Relaxed structures from a DFT study of interstitial Cl at the 1/2⟨110⟩ 60° dislocation in Cu (Fm-3m)

They can include metastable forms and reference structures, such as a clean host or a free molecule. Learned potentials proposed many of the starting structures, and made any amorphous part.

The defect in the dipole's cell (ClCu630), relaxed in PBEsol with the first 408 atoms held:
631
Lattice="38.3183 0 -0.6299 1.134 24.7042 0.6525 0 0 7.559" pbc="T T T"
Cu 37.302 9.267 -0.253
Cu 34.447 11.239 -0.177
Cu 16.905 5.121 -0.135
Cu 22.924 6.986 -0.073
Cu 27.272 6.958 -0.053
Cu 31.613 7.018 -0.056
Cu 18.603 7.118 -0.092
Cu 35.933 7.139 -0.117
Cu 33.022 9.123 -0.106
Cu 30.176 11.139 -0.064
Cu 36.321 1.027 0.007
Cu 33.232 2.956 -0.027
Cu 37.722 3.107 0.033
Cu 30.205 4.933 -0.049
Cu 34.618 5.036 -0.019
Cu 24.434 9.028 -0.037
Cu 28.729 9.04 -0.048
Cu 20.152 9.137 -0.045
Cu 1.882 7.311 0.271
Cu 36.044 23.65 0.636
Cu 2.519 1.179 0.718
Cu 0.779 5.183 0.729
Cu 37.773 19.651 0.664
Cu 39.147 21.733 0.676
Cu 3.948 3.23 0.837
Cu 36.519 17.538 0.844
Cu 7.054 1.239 0.867
Cu 38.01 13.446 0.908
Cu 11.574 1.232 0.953
Cu 8.514 3.272 1.002
Cu 5.376 5.264 1.049
Cu 36.582 11.314 0.997
Cu 35.155 15.408 1.004
Cu 13.071 3.241 1.051
Cu 19.151 5.034 1.129
Cu 14.624 5.216 1.125
Cu 9.965 5.306 1.124
Cu 38.073 7.225 1.056
Cu 35.164 9.186 1.094
Cu 33.741 13.292 1.095
Cu 34.068 0.947 1.237
Cu 31.001 2.902 1.207
Cu 28.002 4.907 1.194
Cu 32.408 4.977 1.225
Cu 20.756 7.04 1.176
Cu 25.098 6.959 1.198
Cu 29.444 6.98 1.209
Cu 33.777 7.071 1.185
Cu 16.478 7.215 1.163
Cu 8.213 7.37 1.197
Cu 12.332 7.409 1.169
Cu 26.582 9.021 1.222
Cu 22.288 9.067 1.22
Cu 30.876 9.075 1.191
Cu 18.027 9.23 1.212
Cu 13.807 9.441 1.219
Cu 9.595 9.493 1.25
Cu 32.311 11.181 1.15
Cu 35.471 3.026 1.258
Cu 36.843 5.107 1.274
Cu 5.38 9.435 1.33
Cu 19.519 11.247 1.256
Cu 6.79 11.538 1.327
Cu 15.279 11.455 1.26
Cu 11.032 11.574 1.276
Cu 16.753 13.47 1.3
Cu 8.23 13.638 1.325
Cu 12.496 13.624 1.302
Cu 9.696 15.72 1.333
Cu 13.987 15.659 1.337
Cu 6.839 17.767 1.347
Cu 3.883 19.775 1.335
Cu 2.234 23.81 1.326
Cu 4.005 7.338 1.35
Cu 2.533 11.462 1.442
Cu 3.964 13.57 1.393
Cu 1.111 15.571 1.445
Cu 5.401 15.675 1.358
Cu 2.503 17.683 1.365
Cu 11.186 17.778 1.36
Cu 8.288 19.837 1.367
Cu 12.703 19.811 1.406
Cu 5.296 21.849 1.355
Cu 9.753 21.882 1.421
Cu 6.732 23.905 1.412
Cu 1.119 9.351 1.524
Cu 14.21 21.822 1.469
Cu 11.227 23.913 1.505
Cu 0.26 1.11 1.93
Cu 35.528 19.575 1.856
Cu 36.899 21.653 1.904
Cu 38.3 23.733 1.927
Cu 1.669 3.186 1.986
Cu 38.663 17.619 2.031
Cu 4.785 1.219 2.052
Cu 9.318 1.248 2.18
Cu 13.827 1.177 2.232
Cu 6.231 3.251 2.2
Cu 3.078 5.236 2.17
Cu 38.716 11.397 2.162
Cu 37.29 15.494 2.156
Cu 15.343 3.156 2.32
Cu 10.794 3.279 2.294
Cu 37.302 9.267 2.267
Cu 34.447 11.239 2.343
Cu 35.876 13.363 2.262
Cu 16.905 5.121 2.384
Cu 7.662 5.286 2.365
Cu 12.299 5.29 2.387
Cu 22.924 6.986 2.447
Cu 18.603 7.118 2.427
Cu 35.933 7.139 2.403
Cu 14.389 7.326 2.424
Cu 10.282 7.41 2.438
Cu 33.022 9.123 2.414
Cu 36.321 1.027 2.526
Cu 33.232 2.956 2.492
Cu 30.205 4.933 2.47
Cu 34.618 5.036 2.501
Cu 27.272 6.958 2.466
Cu 31.613 7.018 2.463
Cu 6.117 7.343 2.503
Cu 24.434 9.028 2.483
Cu 28.729 9.04 2.472
Cu 20.152 9.137 2.475
Cu 15.915 9.339 2.473
Cu 7.49 9.461 2.54
Cu 11.7 9.499 2.49
Cu 30.176 11.139 2.456
Cu 17.398 11.351 2.517
Cu 13.156 11.537 2.525
Cu 37.722 3.107 2.552
Cu 4.665 11.505 2.634
Cu 8.911 11.566 2.556
Cu 6.098 13.609 2.611
Cu 10.362 13.648 2.569
Cu 14.627 13.561 2.56
Cu 7.548 15.706 2.6
Cu 11.843 15.705 2.593
Cu 4.669 17.732 2.61
Cu 13.359 17.744 2.632
Cu 9.011 17.784 2.611
Cu 1.675 19.72 2.579
Cu 6.086 19.815 2.609
Cu 10.493 19.836 2.647
Cu 3.066 21.799 2.589
Cu 7.524 21.876 2.647
Cu 4.482 23.87 2.623
Cu 3.256 9.406 2.669
Cu 1.828 13.517 2.715
Cu 3.254 15.63 2.651
Cu 11.98 21.866 2.709
Cu 8.982 23.918 2.724
Cu 1.882 7.311 2.79
Cu 13.468 23.881 2.791
Cu 2.519 1.179 3.238
Cu 0.779 5.183 3.249
Cu 37.773 19.651 3.183
Cu 39.147 21.733 3.195
Cu 36.044 23.65 3.156
Cu 7.054 1.239 3.387
Cu 3.948 3.23 3.357
Cu 38.01 13.446 3.427
Cu 36.519 17.538 3.364
Cu 11.574 1.232 3.472
Cu 8.514 3.272 3.521
Cu 36.582 11.314 3.517
Cu 35.155 15.408 3.524
Cu 13.071 3.241 3.571
Cu 19.151 5.034 3.649
Cu 14.624 5.216 3.644
Cu 5.376 5.264 3.569
Cu 9.965 5.306 3.644
Cu 38.073 7.225 3.576
Cu 35.164 9.186 3.614
Cu 33.741 13.292 3.615
Cu 31.001 2.902 3.727
Cu 28.002 4.907 3.713
Cu 32.408 4.977 3.744
Cu 20.756 7.04 3.696
Cu 25.098 6.959 3.718
Cu 29.444 6.98 3.729
Cu 33.777 7.071 3.705
Cu 16.478 7.215 3.683
Cu 8.213 7.37 3.717
Cu 12.332 7.409 3.689
Cu 26.582 9.021 3.741
Cu 22.288 9.067 3.739
Cu 30.876 9.075 3.711
Cu 18.027 9.23 3.732
Cu 13.807 9.441 3.739
Cu 32.311 11.181 3.669
Cu 34.068 0.947 3.757
Cu 35.471 3.026 3.777
Cu 36.843 5.107 3.793
Cu 5.38 9.435 3.849
Cu 9.595 9.493 3.769
Cu 19.519 11.247 3.776
Cu 6.79 11.538 3.847
Cu 15.279 11.455 3.779
Cu 11.032 11.574 3.796
Cu 16.753 13.47 3.819
Cu 8.23 13.638 3.844
Cu 12.496 13.624 3.822
Cu 2.234 23.81 3.846
Cu 4.005 7.338 3.87
Cu 3.964 13.57 3.913
Cu 5.401 15.675 3.878
Cu 9.696 15.72 3.853
Cu 13.987 15.659 3.857
Cu 2.503 17.683 3.885
Cu 6.839 17.767 3.866
Cu 11.186 17.778 3.88
Cu 3.883 19.775 3.854
Cu 8.288 19.837 3.887
Cu 12.703 19.811 3.925
Cu 5.296 21.849 3.875
Cu 9.753 21.882 3.941
Cu 6.732 23.905 3.932
Cu 1.119 9.351 4.043
Cu 2.533 11.462 3.961
Cu 1.111 15.571 3.965
Cu 14.21 21.822 3.989
Cu 11.227 23.913 4.024
Cu 0.26 1.11 4.449
Cu 35.528 19.575 4.376
Cu 36.899 21.653 4.424
Cu 38.3 23.733 4.447
Cu 1.669 3.186 4.505
Cu 38.663 17.619 4.55
Cu 4.785 1.219 4.571
Cu 9.318 1.248 4.7
Cu 6.231 3.251 4.719
Cu 3.078 5.236 4.69
Cu 38.716 11.397 4.681
Cu 37.29 15.494 4.676
Cu 13.827 1.177 4.751
Cu 15.343 3.156 4.84
Cu 10.794 3.279 4.814
Cu 37.302 9.267 4.786
Cu 35.876 13.363 4.781
Cu 16.905 5.121 4.904
Cu 7.662 5.286 4.885
Cu 12.299 5.29 4.907
Cu 18.603 7.118 4.947
Cu 35.933 7.139 4.922
Cu 14.389 7.326 4.943
Cu 33.022 9.123 4.934
Cu 34.447 11.239 4.862
Cu 36.321 1.027 5.046
Cu 33.232 2.956 5.012
Cu 30.205 4.933 4.99
Cu 34.618 5.036 5.02
Cu 22.924 6.986 4.966
Cu 27.272 6.958 4.986
Cu 31.613 7.018 4.983
Cu 6.117 7.343 5.022
Cu 10.282 7.41 4.958
Cu 24.434 9.028 5.003
Cu 28.729 9.04 4.992
Cu 20.152 9.137 4.994
Cu 15.915 9.339 4.992
Cu 11.7 9.499 5.01
Cu 30.176 11.139 4.975
Cu 17.398 11.351 5.037
Cu 13.156 11.537 5.045
Cu 37.722 3.107 5.072
Cu 7.49 9.461 5.06
Cu 8.911 11.566 5.076
Cu 6.098 13.609 5.131
Cu 10.362 13.648 5.089
Cu 14.627 13.561 5.08
Cu 7.548 15.706 5.12
Cu 11.843 15.705 5.113
Cu 4.669 17.732 5.129
Cu 9.011 17.784 5.13
Cu 1.675 19.72 5.099
Cu 6.086 19.815 5.129
Cu 3.066 21.799 5.109
Cu 4.482 23.87 5.142
Cu 3.256 9.406 5.188
Cu 4.665 11.505 5.153
Cu 1.828 13.517 5.234
Cu 3.254 15.63 5.17
Cu 13.359 17.744 5.151
Cu 10.493 19.836 5.167
Cu 7.524 21.876 5.167
Cu 11.98 21.866 5.229
Cu 8.982 23.918 5.244
Cu 1.882 7.311 5.31
Cu 13.468 23.881 5.311
Cu 37.773 19.651 5.703
Cu 39.147 21.733 5.715
Cu 36.044 23.65 5.675
Cu 2.519 1.179 5.758
Cu 0.779 5.183 5.768
Cu 7.054 1.239 5.907
Cu 3.948 3.23 5.877
Cu 38.01 13.446 5.947
Cu 36.519 17.538 5.883
Cu 11.574 1.232 5.992
Cu 8.514 3.272 6.041
Cu 36.582 11.314 6.036
Cu 35.155 15.408 6.043
Cu 13.071 3.241 6.09
Cu 5.376 5.264 6.088
Cu 38.073 7.225 6.096
Cu 35.164 9.186 6.133
Cu 33.741 13.292 6.134
Cu 31.001 2.902 6.247
Cu 28.002 4.907 6.233
Cu 19.151 5.034 6.168
Cu 14.624 5.216 6.164
Cu 9.965 5.306 6.164
Cu 20.756 7.04 6.215
Cu 25.098 6.959 6.237
Cu 29.444 6.98 6.249
Cu 33.777 7.071 6.224
Cu 16.478 7.215 6.202
Cu 8.213 7.37 6.236
Cu 12.332 7.409 6.209
Cu 30.876 9.075 6.231
Cu 32.311 11.181 6.189
Cu 34.068 0.947 6.277
Cu 35.471 3.026 6.297
Cu 32.408 4.977 6.264
Cu 36.843 5.107 6.313
Cu 26.582 9.021 6.261
Cu 22.288 9.067 6.259
Cu 18.027 9.23 6.251
Cu 13.807 9.441 6.258
Cu 9.595 9.493 6.289
Cu 19.519 11.247 6.296
Cu 15.279 11.455 6.299
Cu 11.032 11.574 6.316
Cu 16.753 13.47 6.339
Cu 12.496 13.624 6.342
Cu 4.005 7.338 6.389
Cu 5.38 9.435 6.369
Cu 6.79 11.538 6.367
Cu 3.964 13.57 6.433
Cu 8.23 13.638 6.364
Cu 5.401 15.675 6.397
Cu 9.696 15.72 6.373
Cu 13.987 15.659 6.377
Cu 2.503 17.683 6.404
Cu 6.839 17.767 6.386
Cu 11.186 17.778 6.4
Cu 3.883 19.775 6.374
Cu 8.288 19.837 6.406
Cu 12.703 19.811 6.445
Cu 5.296 21.849 6.395
Cu 2.234 23.81 6.365
Cu 2.533 11.462 6.481
Cu 1.111 15.571 6.484
Cu 14.21 21.822 6.509
Cu 9.753 21.882 6.461
Cu 6.732 23.905 6.452
Cu 11.227 23.913 6.544
Cu 1.119 9.351 6.563
Cu 35.528 19.575 6.895
Cu 36.899 21.653 6.944
Cu 0.26 1.11 6.969
Cu 1.669 3.186 7.025
Cu 38.3 23.733 6.966
Cu 4.785 1.219 7.091
Cu 38.663 17.619 7.07
Cu 9.318 1.248 7.22
Cu 6.231 3.251 7.239
Cu 3.078 5.236 7.209
Cu 38.716 11.397 7.201
Cu 37.29 15.494 7.196
Cu 13.827 1.177 7.271
Cu 10.794 3.279 7.334
Cu 35.876 13.363 7.301
Cu 15.343 3.156 7.359
Cu 7.662 5.286 7.405
Cu 12.299 5.29 7.426
Cu 6.117 7.343 7.542
Cu 14.389 7.326 7.463
Cu 10.282 7.41 7.478
Cu 15.915 9.339 7.512
Cu 11.7 9.499 7.53
Cu 7.49 9.461 7.58
Cu 17.398 11.351 7.556
Cu 13.156 11.537 7.565
Cu 8.911 11.566 7.595
Cu 10.362 13.648 7.61
Cu 14.627 13.561 7.599
Cu 7.548 15.706 7.64
Cu 11.843 15.705 7.633
Cu 4.669 17.732 7.649
Cu 1.675 19.72 7.619
Cu 6.086 19.815 7.648
Cu 3.066 21.799 7.628
Cu 3.256 9.406 7.708
Cu 4.665 11.505 7.673
Cu 6.098 13.609 7.651
Cu 3.254 15.63 7.69
Cu 13.359 17.744 7.671
Cu 9.011 17.784 7.651
Cu 10.493 19.836 7.686
Cu 7.524 21.876 7.688
Cu 11.98 21.866 7.75
Cu 4.482 23.87 7.662
Cu 1.828 13.517 7.754
Cu 8.982 23.918 7.763
Cu 13.468 23.881 7.83
Cu 18.329 1.012 -0.258
Cu 22.827 0.856 -0.211
Cu 19.851 2.979 -0.178
Cu 27.332 0.835 -0.131
Cu 31.83 0.894 -0.053
Cu 24.317 2.869 -0.133
Cu 28.774 2.875 -0.076
Cu 25.798 4.902 -0.082
Cu 21.378 4.968 -0.117
Cu 31.612 13.234 -0.096
Cu 25.913 11.077 -0.017
Cu 21.644 11.159 -0.006
Cu 23.116 13.182 0.025
Cu 27.367 13.159 -0.013
Cu 28.804 15.246 -0.021
Cu 30.223 17.35 -0.024
Cu 24.586 15.201 0.058
Cu 26.028 17.277 0.092
Cu 21.843 17.374 0.113
Cu 28.905 19.437 0.172
Cu 25.644 21.567 0.207
Cu 22.448 23.569 0.333
Cu 30.174 21.512 0.432
Cu 27.034 23.522 0.439
Cu 33.297 19.516 0.472
Cu 31.561 23.548 0.549
Cu 34.662 21.582 0.595
Cu 20.58 0.918 1.021
Cu 16.077 1.101 0.987
Cu 25.071 0.825 1.087
Cu 22.087 2.91 1.101
Cu 17.601 3.068 1.068
Cu 32.304 17.385 1.126
Cu 29.589 0.86 1.173
Cu 26.544 2.86 1.156
Cu 23.592 4.92 1.161
Cu 28.044 11.098 1.225
Cu 29.487 13.19 1.215
Cu 30.907 15.289 1.195
Cu 23.776 11.099 1.251
Cu 25.246 13.136 1.272
Cu 20.989 13.255 1.292
Cu 26.697 15.208 1.288
Cu 22.454 15.256 1.329
Cu 18.236 15.48 1.341
Cu 28.158 17.268 1.3
Cu 23.92 17.244 1.374
Cu 19.747 17.492 1.389
Cu 15.502 17.675 1.381
Cu 26.938 19.285 1.403
Cu 21.348 19.496 1.443
Cu 17.047 19.689 1.436
Cl 24.88 19.89 1.539
Cu 23.031 21.527 1.535
Cu 18.641 21.685 1.5
Cu 31.056 19.477 1.578
Cu 27.923 21.509 1.627
Cu 24.708 23.494 1.628
Cu 20.188 23.656 1.581
Cu 15.702 23.826 1.553
Cu 29.309 23.535 1.749
Cu 32.42 21.533 1.781
Cu 33.805 23.59 1.86
Cu 34.404 17.444 2.229
Cu 22.827 0.852 2.305
Cu 18.328 1.013 2.26
Cu 19.851 2.98 2.341
Cu 27.335 0.838 2.391
Cu 24.317 2.865 2.389
Cu 28.774 2.876 2.444
Cu 25.798 4.902 2.439
Cu 21.378 4.968 2.403
Cu 31.612 13.235 2.424
Cu 33.029 15.336 2.367
Cu 31.83 0.894 2.469
Cu 25.913 11.078 2.503
Cu 21.645 11.159 2.515
Cu 23.118 13.179 2.546
Cu 27.367 13.158 2.512
Cu 28.803 15.247 2.521
Cu 30.214 17.366 2.515
Cu 18.871 13.361 2.557
Cu 24.588 15.199 2.569
Cu 20.346 15.369 2.599
Cu 16.116 15.575 2.601
Cu 26.038 17.269 2.601
Cu 17.631 17.592 2.649
Cu 21.837 17.36 2.651
Cu 19.198 19.602 2.703
Cu 14.878 19.76 2.684
Cu 16.418 21.765 2.747
Cu 28.869 19.466 2.788
Cu 20.868 21.591 2.781
Cu 17.942 23.748 2.827
Cu 23.292 19.308 2.933
Cu 25.62 21.582 2.92
Cu 22.45 23.559 2.873
Cu 33.291 19.517 2.991
Cu 30.172 21.521 2.953
Cu 27.038 23.527 2.954
Cu 34.661 21.582 3.116
Cu 31.559 23.55 3.071
Cu 20.58 0.922 3.538
Cu 16.077 1.101 3.507
Cu 25.075 0.818 3.611
Cu 22.088 2.91 3.621
Cu 17.601 3.068 3.588
Cu 32.3 17.388 3.65
Cu 29.578 0.851 3.695
Cu 26.545 2.857 3.677
Cu 23.591 4.921 3.679
Cu 28.045 11.098 3.745
Cu 29.488 13.195 3.738
Cu 30.911 15.293 3.717
Cu 23.777 11.099 3.771
Cu 25.246 13.142 3.79
Cu 20.991 13.26 3.814
Cu 26.694 15.228 3.817
Cu 28.094 17.376 3.831
Cu 22.465 15.264 3.853
Cu 18.238 15.483 3.862
Cu 23.971 17.235 3.891
Cu 19.749 17.5 3.917
Cu 15.498 17.674 3.901
Cu 26.527 19.425 3.971
Cu 21.288 19.528 4.025
Cu 17.043 19.69 3.957
Cu 18.638 21.688 4.018
Cu 31.042 19.48 4.102
Cu 23.166 21.485 4.087
Cu 27.877 21.48 4.14
Cu 20.186 23.665 4.098
Cu 15.701 23.825 4.072
Cu 24.706 23.509 4.163
Cu 32.412 21.53 4.302
Cu 29.286 23.513 4.272
Cu 33.803 23.588 4.379
Cu 34.407 17.442 4.747
Cu 22.826 0.855 4.825
Cu 18.327 1.014 4.78
Cu 27.321 0.818 4.911
Cu 24.317 2.87 4.907
Cu 19.852 2.978 4.86
Cu 21.378 4.969 4.923
Cu 31.615 13.231 4.942
Cu 33.033 15.332 4.885
Cu 31.826 0.89 4.988
Cu 28.77 2.869 4.964
Cu 25.799 4.903 4.957
Cu 25.913 11.083 5.022
Cu 21.644 11.158 5.035
Cu 27.369 13.162 5.029
Cu 28.796 15.281 5.029
Cu 30.19 17.381 5.031
Cu 23.117 13.175 5.066
Cu 18.875 13.368 5.076
Cu 24.589 15.191 5.097
Cu 20.36 15.392 5.116
Cu 16.116 15.575 5.12
Cu 26.011 17.334 5.129
Cu 21.895 17.43 5.156
Cu 17.627 17.593 5.169
Cu 24.157 19.407 5.222
Cu 19.184 19.613 5.238
Cu 14.875 19.76 5.204
Cu 28.778 19.452 5.26
Cu 25.536 21.444 5.338
Cu 20.869 21.623 5.295
Cu 16.422 21.765 5.268
Cu 17.941 23.75 5.346
Cu 22.442 23.571 5.383
Cu 33.299 19.514 5.507
Cu 30.144 21.495 5.471
Cu 27 23.479 5.48
Cu 34.663 21.582 5.635
Cu 31.551 23.539 5.589
Cu 16.077 1.101 6.027
Cu 25.072 0.823 6.125
Cu 20.579 0.924 6.061
Cu 22.089 2.91 6.139
Cu 17.602 3.068 6.108
Cu 29.579 0.849 6.212
Cu 26.543 2.857 6.193
Cu 23.592 4.923 6.2
Cu 29.488 13.196 6.249
Cu 30.913 15.287 6.225
Cu 32.304 17.379 6.156
Cu 23.778 11.099 6.291
Cu 28.045 11.098 6.264
Cu 25.247 13.141 6.315
Cu 20.991 13.264 6.33
Cu 26.694 15.23 6.321
Cu 22.463 15.273 6.362
Cu 18.241 15.484 6.378
Cu 23.963 17.249 6.403
Cu 28.096 17.367 6.364
Cu 19.76 17.504 6.419
Cu 15.498 17.675 6.422
Cu 26.5 19.413 6.445
Cu 21.352 19.526 6.453
Cu 17.041 19.691 6.48
Cu 23.179 21.496 6.545
Cu 18.636 21.691 6.545
Cu 31.068 19.472 6.602
Cu 20.185 23.665 6.623
Cu 15.702 23.826 6.591
Cu 27.889 21.458 6.662
Cu 24.706 23.514 6.665
Cu 32.416 21.53 6.817
Cu 29.289 23.51 6.786
Cu 33.804 23.588 6.898
Cu 34.404 17.443 7.267
Cu 33.029 15.334 7.407
Cu 18.872 13.363 7.596
Cu 20.348 15.374 7.635
Cu 16.117 15.576 7.639
Cu 23.39 19.296 7.558
Cu 17.635 17.593 7.684
Cu 19.208 19.604 7.745
Cu 14.876 19.759 7.724
Cu 20.876 21.593 7.797
Cu 16.417 21.766 7.788
Cu 17.941 23.749 7.868
